Relaxed structures: Rb3FeH6

In Rb3FeH6, every Fe atom was replaced by Cr, Co or Ni. Each began in the structure of Rb3FeH6, and the atoms and the lattice relaxed within its symmetry.

Rb3FeH6 (Fm-3m), spin-polarized, relaxed in PBEsol (our DFT code):
{"group": "Fm-3m", "cell": {"a": 8.5}, "sites": [["Fe", "4b", 0, 0, 0.5], ["H", "24e", 0, 0, 0.312], ["Rb", "4a", 0, 0, 0], ["Rb", "8c", 0.25, 0.25, 0.25]]}

Rb3FeH6 (Fm-3m), spin-polarized, relaxed in N12 (VASP):
{"group": "Fm-3m", "cell": {"a": 8.571}, "sites": [["Fe", "4b", 0, 0, 0.5], ["H", "24e", 0, 0, 0.3136], ["Rb", "4a", 0, 0, 0], ["Rb", "8c", 0.25, 0.25, 0.25]]}

Rb3FeH6 (Fm-3m), spin-polarized, relaxed in BLYP (VASP):
{"group": "Fm-3m", "cell": {"a": 8.828}, "sites": [["Fe", "4b", 0, 0, 0.5], ["H", "24e", 0, 0, 0.3146], ["Rb", "4a", 0, 0, 0], ["Rb", "8c", 0.25, 0.25, 0.25]]}

Rb3FeH6 (Fm-3m), spin-polarized, relaxed in r2SCAN (our DFT code):
{"group": "Fm-3m", "cell": {"a": 8.583}, "sites": [["Fe", "4b", 0, 0, 0.5], ["H", "24e", 0, 0, 0.313], ["Rb", "4a", 0, 0, 0], ["Rb", "8c", 0.25, 0.25, 0.25]]}

Rb3FeH6 (Fm-3m), spin-polarized, relaxed in B1WC (VASP):
{"group": "Fm-3m", "cell": {"a": 8.492}, "sites": [["Fe", "4b", 0, 0, 0.5], ["H", "24e", 0, 0, 0.3117], ["Rb", "4a", 0, 0, 0], ["Rb", "8c", 0.25, 0.25, 0.25]]}

Rb3FeH6 (Fm-3m), spin-polarized, relaxed in HSE06 (our DFT code):
{"group": "Fm-3m", "cell": {"a": 8.618}, "sites": [["Fe", "4b", 0, 0, 0.5], ["H", "24e", 0, 0, 0.3134], ["Rb", "4a", 0, 0, 0], ["Rb", "8c", 0.25, 0.25, 0.25]]}

Rb3FeH6 (Fm-3m), spin-polarized, relaxed in LDA (SIESTA):
{"group": "Fm-3m", "cell": {"a": 8.34}, "sites": [["Fe", "4b", 0, 0, 0.5], ["H", "24e", 0, 0, 0.3101], ["Rb", "4a", 0, 0, 0], ["Rb", "8c", 0.25, 0.25, 0.25]]}

Rb3CrH6 (Fm-3m), spin-polarized, relaxed in PBEsol (our DFT code):
{"group": "Fm-3m", "cell": {"a": 8.731}, "sites": [["Cr", "4b", 0, 0, 0.5], ["H", "24e", 0, 0, 0.3021], ["Rb", "4a", 0, 0, 0], ["Rb", "8c", 0.25, 0.25, 0.25]]}

Rb3CrH6 (Fm-3m), spin-polarized, relaxed in N12 (VASP):
{"group": "Fm-3m", "cell": {"a": 8.779}, "sites": [["Cr", "4b", 0, 0, 0.5], ["H", "24e", 0, 0, 0.3042], ["Rb", "4a", 0, 0, 0], ["Rb", "8c", 0.25, 0.25, 0.25]]}

Rb3CrH6 (Fm-3m), spin-polarized, relaxed in B1WC (VASP):
{"group": "Fm-3m", "cell": {"a": 8.73}, "sites": [["Cr", "4b", 0, 0, 0.5], ["H", "24e", 0, 0, 0.3018], ["Rb", "4a", 0, 0, 0], ["Rb", "8c", 0.25, 0.25, 0.25]]}

Rb3CrH6 (Fm-3m), spin-polarized, relaxed in LDA (SIESTA):
{"group": "Fm-3m", "cell": {"a": 8.571}, "sites": [["Cr", "4b", 0, 0, 0.5], ["H", "24e", 0, 0, 0.3006], ["Rb", "4a", 0, 0, 0], ["Rb", "8c", 0.25, 0.25, 0.25]]}

Rb3CoH6 (Fm-3m), relaxed in PBEsol (our DFT code):
{"group": "Fm-3m", "cell": {"a": 8.419}, "sites": [["Co", "4b", 0, 0, 0.5], ["H", "24e", 0, 0, 0.3158], ["Rb", "4a", 0, 0, 0], ["Rb", "8c", 0.25, 0.25, 0.25]]}

Rb3CoH6 (Fm-3m), relaxed in N12 (VASP):
{"group": "Fm-3m", "cell": {"a": 8.49}, "sites": [["Co", "4b", 0, 0, 0.5], ["H", "24e", 0, 0, 0.3174], ["Rb", "4a", 0, 0, 0], ["Rb", "8c", 0.25, 0.25, 0.25]]}

Rb3CoH6 (Fm-3m), relaxed in B1WC (VASP):
{"group": "Fm-3m", "cell": {"a": 8.402}, "sites": [["Co", "4b", 0, 0, 0.5], ["H", "24e", 0, 0, 0.3156], ["Rb", "4a", 0, 0, 0], ["Rb", "8c", 0.25, 0.25, 0.25]]}

Rb3NiH6 (Fm-3m), relaxed in PBEsol (our DFT code):
{"group": "Fm-3m", "cell": {"a": 8.559}, "sites": [["H", "24e", 0, 0, 0.317], ["Ni", "4b", 0, 0, 0.5], ["Rb", "4a", 0, 0, 0], ["Rb", "8c", 0.25, 0.25, 0.25]]}

Rb3NiH6 (Fm-3m), relaxed in N12 (VASP):
{"group": "Fm-3m", "cell": {"a": 8.643}, "sites": [["H", "24e", 0, 0, 0.3186], ["Ni", "4b", 0, 0, 0.5], ["Rb", "4a", 0, 0, 0], ["Rb", "8c", 0.25, 0.25, 0.25]]}

Rb3NiH6 (Fm-3m), relaxed in BLYP (VASP):
{"group": "Fm-3m", "cell": {"a": 8.909}, "sites": [["H", "24e", 0, 0, 0.3201], ["Ni", "4b", 0, 0, 0.5], ["Rb", "4a", 0, 0, 0], ["Rb", "8c", 0.25, 0.25, 0.25]]}

Rb3NiH6 (Fm-3m), relaxed in HSE06 (our DFT code):
{"group": "Fm-3m", "cell": {"a": 8.732}, "sites": [["H", "24e", 0, 0, 0.3209], ["Ni", "4b", 0, 0, 0.5], ["Rb", "4a", 0, 0, 0], ["Rb", "8c", 0.25, 0.25, 0.25]]}

Rb3NiH6 (Fm-3m), relaxed in LDA (SIESTA):
{"group": "Fm-3m", "cell": {"a": 8.39}, "sites": [["H", "24e", 0, 0, 0.3148], ["Ni", "4b", 0, 0, 0.5], ["Rb", "4a", 0, 0, 0], ["Rb", "8c", 0.25, 0.25, 0.25]]}
